Relaxed structures from a DFT study of interstitial H near the interface of orthorhombic Hf0.5Zr0.5O2(100) on amorphous SiO2

They can include metastable forms and reference structures, such as a clean host or a free molecule. Learned potentials proposed many of the starting structures, and made any amorphous part.

A periodic cell (HHf50O348Si74Zr50, charge +1), relaxed in HSE06:
523
Lattice="11.3553 11.343 0 -11.2586 11.343 0 0 0 25.8547" pbc="T T T"
O -1.622 7.985 0.019
O -1.562 19.338 0.02
O -0.097 10.261 0.058
O -0.046 21.609 0.052
O 2.881 6.005 0.177
O 4.955 7.644 0.235
O -6.359 7.722 0.217
O 7.275 8.83 0.25
O -4.509 12.425 0.181
O 6.833 12.36 0.162
O 2.915 17.366 0.19
O 0.335 6.779 0.327
O -4.04 8.865 0.255
O -1.942 13.234 0.282
O 9.377 13.235 0.273
O 0.376 18.11 0.339
O -8.852 10.947 0.374
O 2.465 10.929 0.376
O -6.358 15.482 0.415
O 4.956 15.488 0.657
Zr -2.187 4.116 0.939
Hf 1.094 4.972 0.943
Zr -8.835 13.192 0.948
Hf 1.102 16.286 0.921
Zr 2.479 13.182 0.959
Zr -2.157 15.472 0.952
Hf -7.746 9.348 1.084
Hf 3.563 9.291 1.056
Zr -0.004 8.596 1.204
Zr 0.054 19.943 1.196
Zr 4.657 5.846 1.307
Zr 6.857 10.645 1.3
Zr -4.463 10.714 1.285
Hf 6.019 14.026 1.339
Zr 4.69 17.315 1.277
Hf -3.073 7.41 1.399
Hf -0.789 11.948 1.435
Hf 10.53 11.948 1.435
Hf -5.343 14.131 1.37
Hf -3.014 18.742 1.412
O -0.401 3.718 1.843
O -2.51 10.749 1.753
O 8.814 10.751 1.754
O 4.302 12.902 1.768
O -7.012 12.959 1.787
O -0.359 15.051 1.837
O -4.719 6.184 1.903
O 1.862 8.461 1.893
O -4.658 17.557 1.881
O 1.92 19.803 1.903
O 2.019 3.425 2.434
O -5.969 10.094 2.411
O 5.327 10.095 2.423
O -3.563 14.675 2.434
O 7.734 14.694 2.427
O 2.059 14.783 2.448
O 0.946 1.099 2.46
O 0.986 12.444 2.462
O -2.389 5.634 2.585
O -7.136 7.927 2.644
O -1.391 7.94 2.561
O -2.358 16.962 2.588
O -1.324 19.272 2.566
O 3.231 5.599 2.679
O 4.164 7.931 2.662
O -0.274 10.239 2.695
O 6.542 12.372 2.748
O -0.211 21.577 2.691
O -4.781 12.376 2.751
O 3.462 16.919 2.773
O 0.728 6.153 2.936
O 7.498 8.727 2.941
O -3.808 8.673 2.966
O -8.28 10.733 3.011
O 3.012 10.735 3.041
O -5.953 15.392 3.008
O 0.82 17.467 2.953
O -1.501 1.638 3.099
O -1.464 12.973 3.105
O 5.376 15.071 3.241
Zr 0.273 2.86 3.616
Zr 2.439 7.338 3.624
Zr 4.625 11.84 3.612
Zr -6.657 11.857 3.621
Zr 0.279 14.181 3.622
Zr 2.488 18.673 3.627
Zr -4.139 5.18 3.684
Zr -2.031 9.697 3.734
Zr 9.289 9.699 3.728
Zr -4.19 16.468 3.659
Hf 3.441 4.088 4.026
Hf -0.959 6.314 4.022
Hf -5.64 8.591 3.971
Hf 5.66 8.6 3.973
Hf -10.036 10.886 3.985
Hf 1.252 10.884 3.994
Hf 8.039 13.149 4.027
Hf -3.307 13.163 4.03
H 5.723 14.579 3.996
Hf -0.928 17.642 4.019
Hf 3.364 15.414 4.09
O -0.955 4.252 4.519
O -5.435 6.522 4.48
O 5.853 6.55 4.478
O 1.257 8.796 4.508
O -3.196 11.109 4.528
O 8.126 11.118 4.533
O -7.743 13.339 4.459
O 3.528 13.316 4.478
O -0.912 15.59 4.518
O 1.333 20.136 4.513
O 0.521 1.29 5.023
O -6.232 10.342 5.025
O 5.077 10.357 5.035
O 0.558 12.624 5.034
O 7.347 14.922 5.046
O -1.671 19.444 5.049
O 2.767 5.827 5.129
O -1.72 8.098 5.059
O -3.951 14.912 5.063
O 1.694 3.558 5.229
O -2.805 5.835 5.219
O -2.765 17.177 5.218
O 2.767 17.167 5.164
O -7.333 8.062 5.258
O 3.967 8.089 5.266
O -0.583 10.38 5.278
O -5.056 12.642 5.34
O 6.251 12.666 5.341
O 1.697 14.887 5.258
O -0.518 21.723 5.271
O 0.204 6.54 5.721
O -4.323 8.831 5.663
O 6.99 8.844 5.659
O -8.808 11.099 5.701
O 2.474 11.087 5.726
O -6.559 15.618 5.712
O 4.713 15.588 5.73
O 0.226 17.878 5.727
O -2.076 13.379 5.752
O 9.234 13.383 5.755
Zr -2.177 4.085 6.316
Zr 4.585 6.353 6.29
Zr 0.086 8.638 6.281
Zr -4.445 10.896 6.291
Zr 6.859 10.905 6.29
Zr -8.941 13.149 6.284
Zr 2.355 13.125 6.309
Zr -2.149 15.436 6.306
Zr 4.628 17.677 6.298
Zr 0.134 19.975 6.277
Hf -3.176 7.442 6.605
Hf -7.648 9.679 6.612
Hf 3.659 9.685 6.624
Hf -0.895 11.981 6.62
Hf 10.426 11.98 6.617
Hf -3.128 18.78 6.591
Hf 1.383 5.144 6.665
Hf -5.394 14.231 6.669
Hf 5.906 14.224 6.718
Hf 1.401 16.491 6.697
O -4.873 6.243 7.11
O 1.933 8.576 7.139
O -4.823 17.598 7.11
O 1.981 19.916 7.134
O -0.352 3.998 7.17
O -2.627 10.847 7.18
O 8.681 10.86 7.178
O -7.12 13.105 7.186
O 4.182 13.1 7.208
O -0.32 15.342 7.185
O 0.837 1.143 7.589
O -1.405 7.967 7.643
O -5.895 10.245 7.647
O 0.872 12.482 7.602
O -1.359 19.314 7.639
O 3.159 5.675 7.695
O 5.416 10.253 7.656
O -3.626 14.791 7.719
O 7.686 14.791 7.724
O 3.203 17.011 7.711
O -2.525 5.704 7.839
O -0.27 10.228 7.833
O -2.482 17.05 7.843
O -0.219 21.574 7.826
O 1.994 3.409 7.934
O -7.027 7.989 7.862
O 4.28 7.997 7.869
O -4.734 12.517 7.981
O 6.57 12.523 7.992
O 2.031 14.749 7.953
O 0.769 6.285 8.339
O -3.779 8.582 8.316
O 7.529 8.589 8.315
O 0.812 17.637 8.349
O -1.524 1.777 8.414
O -8.23 10.832 8.359
O 3.075 10.839 8.375
O -1.483 13.114 8.42
O -6.005 15.321 8.415
O 5.3 15.32 8.435
Zr -4.355 5.236 8.925
Zr 2.511 7.447 8.888
Zr -2.077 9.75 8.893
Zr 9.229 9.752 8.886
Zr -4.311 16.577 8.915
Zr 2.564 18.792 8.891
Zr 0.19 2.895 8.955
Zr -6.509 11.994 8.96
Zr 4.795 11.991 8.982
Zr 0.224 14.235 8.964
Hf -10.075 10.832 9.149
Hf -1.084 6.431 9.184
Hf 1.226 10.832 9.158
Hf -1.048 17.778 9.188
Hf -5.595 8.719 9.29
Hf 5.716 8.719 9.292
Hf 3.434 4.05 9.353
Hf -3.322 13.283 9.357
Hf 7.996 13.282 9.364
Hf 3.47 15.394 9.368
O -5.592 6.626 9.683
O 5.716 6.628 9.681
O 1.22 8.782 9.656
O 1.271 20.127 9.653
O -0.982 4.369 9.823
O -0.933 15.717 9.832
O -2.997 11.293 9.971
O 8.316 11.296 9.973
O -7.711 13.325 9.989
O 3.594 13.325 10.007
O 0.652 1.23 10.097
O 0.694 12.572 10.109
O -1.694 8.171 10.229
O -6.128 10.484 10.238
O -1.648 19.518 10.228
O 2.741 5.841 10.254
O 5.175 10.48 10.252
O 2.783 17.188 10.263
O -2.881 5.988 10.399
O -0.583 10.393 10.368
O -3.944 15.067 10.409
O 7.364 15.066 10.413
O -2.835 17.332 10.401
O -0.532 21.737 10.362
O -7.403 8.217 10.539
O 3.902 8.215 10.542
O 1.617 3.557 10.621
O -5.054 12.814 10.63
O 6.256 12.811 10.638
O 1.664 14.901 10.636
O -4.27 8.979 10.93
O 7.038 8.981 10.934
O 0.018 6.57 11.01
O -6.584 15.668 11.043
O 0.061 17.917 11.015
O -2.132 2.23 11.14
O -9.027 10.862 11.113
O 2.276 10.862 11.122
O -2.086 13.574 11.139
O 4.719 15.671 11.053
Zr 4.464 6.423 11.445
Zr 0.183 20.026 11.448
Zr -2.255 4.297 11.499
Zr 0.134 8.681 11.452
Zr -9.073 12.908 11.512
Zr 2.228 12.907 11.525
Zr -2.21 15.639 11.5
Zr 4.509 17.767 11.451
Zr -4.562 10.983 11.682
Zr 6.744 10.982 11.693
Hf -1.267 11.772 11.672
Hf 10.041 11.769 11.668
Hf -3.066 7.579 11.834
Hf -3.018 18.922 11.834
Hf 1.241 5.281 11.852
Hf 1.281 16.627 11.862
O -4.917 6.41 12.149
O 6.39 6.409 12.149
Hf -5.346 14.409 12.111
Hf 5.958 14.409 12.12
O 1.826 8.258 12.284
Hf -7.952 9.524 12.321
Hf 3.358 9.519 12.321
O 1.875 19.603 12.281
O -0.434 4.007 12.512
O -0.391 15.351 12.523
O 0.28 1.501 12.595
O -2.849 11.147 12.592
O 8.459 11.149 12.594
O 0.323 12.845 12.606
O 3.014 5.836 12.828
O 3.058 17.181 12.834
O -1.412 8.205 12.88
O -0.343 10.348 12.947
O -1.363 19.551 12.879
O -0.293 21.692 12.943
O -2.524 5.828 12.989
O -7.788 12.348 12.963
O 3.515 12.351 12.974
O -2.476 17.173 12.988
O -6.135 10.416 13.079
O 5.17 10.418 13.088
O -5.174 12.631 13.132
O 6.13 12.633 13.141
O -6.684 7.771 13.172
O 4.624 7.77 13.171
O -3.802 15.182 13.224
O 7.504 15.183 13.228
O 1.901 3.293 13.262
O 1.941 14.637 13.278
Si 0.29 2.884 13.407
Si 0.33 14.229 13.42
O -4.012 8.32 13.518
O 7.294 8.319 13.519
Si -5.193 7.273 13.563
Si 6.113 7.271 13.563
O -6.725 14.777 13.565
O 4.578 14.778 13.573
O 0.809 5.865 13.768
Si -6.465 11.871 13.78
Si 4.838 11.872 13.79
O 0.855 17.212 13.777
Si -0.971 9.296 14.025
Si -0.923 20.642 14.022
Si -3.492 5.185 14.146
Si -3.443 16.527 14.144
O -8.598 9.877 14.178
O 2.71 9.874 14.178
Si 2.283 6.139 14.32
Si 2.33 17.486 14.327
Si 3.169 3.523 14.38
Si 3.213 14.869 14.389
O -4.816 6.057 14.606
O -4.767 17.398 14.606
O 0.31 8.737 14.815
O 0.358 20.084 14.814
O -0.253 2.686 14.862
O -0.222 14.024 14.872
O -2.101 9.605 15.138
O 9.205 9.61 15.133
O 2.899 4.902 15.166
O 2.536 7.456 15.192
Si 1.877 8.941 15.182
O 2.946 16.249 15.174
O 2.584 18.804 15.195
Si 1.924 20.289 15.184
O -6.498 12.028 15.404
O 4.807 12.031 15.413
O -2.623 5.01 15.49
O -8.394 13.708 15.47
O 2.911 13.712 15.482
O -2.571 16.35 15.485
O -10.907 11.642 15.991
O 0.404 11.641 15.996
Si -0.248 1.776 16.195
Si -0.205 13.114 16.206
Si -7.158 13.183 16.365
Si 4.147 13.185 16.375
O -1.789 7.361 16.464
O -6.206 14.502 16.533
O 5.097 14.505 16.547
O -1.742 18.707 16.453
Si -2.09 8.949 16.636
O -1.758 12.926 16.601
O 9.549 12.944 16.574
Si -2.046 20.294 16.631
Si -1.909 5.778 16.738
O 1.788 9.556 16.696
Si -1.858 17.123 16.73
O 1.833 20.904 16.698
O -0.519 5.012 17.061
O -0.468 16.36 17.059
Si 0.553 10.494 17.156
Si 0.594 21.841 17.153
O 0.534 2.638 17.314
O 0.579 13.982 17.319
O -3.774 14.414 17.324
O 7.531 14.416 17.326
O -3.512 9.15 17.438
O 7.791 9.151 17.433
O -0.849 9.684 17.396
O -0.806 21.028 17.392
Si -5.231 14.929 17.75
Si 8.738 13.509 17.846
Si 6.077 14.927 17.761
O -7.589 12.744 17.869
O 3.719 12.743 17.879
Si -2.571 13.511 17.862
Si -0.239 3.809 18.123
O -2.689 5.577 18.122
Si -0.192 15.158 18.124
O -5.174 16.504 18.147
O -2.641 16.924 18.112
O 6.135 16.5 18.166
O -10.455 11.321 18.514
O 0.871 11.313 18.517
O -1.586 3.087 18.699
O -3.178 12.281 18.695
O 8.14 12.261 18.658
O -1.539 14.442 18.704
Si -4.228 8.918 18.904
Si 7.072 8.918 18.898
Si -3.982 5.813 19.021
O -5.714 14.098 19.045
Si -3.937 17.157 19.007
O 5.599 14.091 19.056
O -5.841 9.063 19.192
O 5.458 9.058 19.185
O 0.637 4.323 19.349
O -4.004 7.384 19.31
O 7.301 7.384 19.303
Si -7.017 13.195 19.336
Si 4.293 13.192 19.346
O 0.687 15.672 19.349
O 1.257 6.89 19.694
O 1.309 18.237 19.694
O -3.513 9.957 19.914
O 7.778 9.963 19.91
Si 0.315 10.934 19.986
Si -2.808 11.403 19.992
Si 8.49 11.405 19.975
Si 0.353 22.281 19.985
O 0.544 9.358 20.088
O -1.235 11.243 20.104
O 10.06 11.234 20.116
O -6.559 11.885 20.135
O 4.746 11.881 20.145
O 0.592 20.706 20.084
O -3.853 5.07 20.445
Si 1.147 5.427 20.377
O -8.231 8.717 20.394
O 3.077 8.707 20.402
O -7.976 14.005 20.378
O 3.335 14.005 20.387
O -3.807 16.405 20.423
Si 1.195 16.775 20.378
Si 1.543 8.22 20.574
Si -6.629 8.797 20.605
Si 4.68 8.787 20.604
Si 1.592 19.57 20.57
O 2.621 5.092 20.909
O 2.666 16.435 20.917
O -10.277 11.767 21.147
O 1.043 11.756 21.153
O 8.018 12.26 21.237
O -6.191 15.698 21.222
O 5.113 15.711 21.225
O -3.269 12.221 21.281
Si 3.554 3.901 21.42
O 5.184 7.443 21.359
O -6.138 7.453 21.37
Si 3.603 15.247 21.424
O 0.187 5.513 21.683
O -6.272 9.942 21.697
O 5.043 9.931 21.696
Si -6.581 11.514 21.713
Si 4.733 11.502 21.721
Si -4.686 15.956 21.697
Si 6.614 15.968 21.713
O 0.234 16.864 21.683
O 1.079 7.929 22.103
O 1.131 19.278 22.101
O -4.046 14.596 22.263
O 7.242 14.606 22.29
O -8.001 11.787 22.372
O 3.316 11.771 22.389
Si -4.024 13.002 22.434
Si 7.282 13.007 22.423
O -5.511 12.39 22.546
Si -9.574 11.992 22.564
Si 1.741 11.975 22.573
O 5.803 12.378 22.554
Si 0.459 6.618 22.841
O -4.762 17.11 22.835
Si 0.505 17.971 22.839
O -4.829 5.78 22.852
Si -5.853 7.038 22.908
Si 5.464 7.016 22.896
O 3.34 3.663 23.014
O 3.395 15.008 23.021
O 1.371 2.119 23.164
O 1.434 13.448 23.174
O 4.095 6.674 23.669
O -0.901 6.773 23.695
O -5.137 8.246 23.746
O -10.069 10.914 23.68
O 1.241 10.902 23.69
O 4.14 18.043 23.701
O -0.853 18.126 23.695
O 6.172 8.214 23.752
O -3.178 12.747 23.795
O 8.153 12.732 23.768
O 1.616 6.215 23.88
O 1.659 17.571 23.884
Si 2.488 2.847 24.126
Si 2.547 14.183 24.129
Si 2.836 6.938 24.679
Si 2.861 18.312 24.69
O -7.96 13.09 24.969
O 3.377 13.106 24.985
O 2.675 8.466 25.178
Si -5.414 8.737 25.239
O 2.692 19.833 25.197
Si -1.116 6.445 25.28
Si 5.889 8.667 25.256
Si -10.159 11.105 25.263
Si 1.153 11.094 25.274
Si 8.006 13.221 25.27
Si -3.321 13.257 25.291
Si -1.072 17.795 25.278
O 1.86 3.583 25.487
O -0.629 4.799 25.529
O 1.913 14.924 25.484
O -0.592 16.137 25.516
O -6.079 10.155 25.642
O 7.478 14.709 25.642
O 5.227 10.091 25.658
O -3.809 14.757 25.654
O 0.595 1.224 25.789
O -2.667 5.895 25.834
O 0.657 12.561 25.795
O -2.613 17.252 25.833
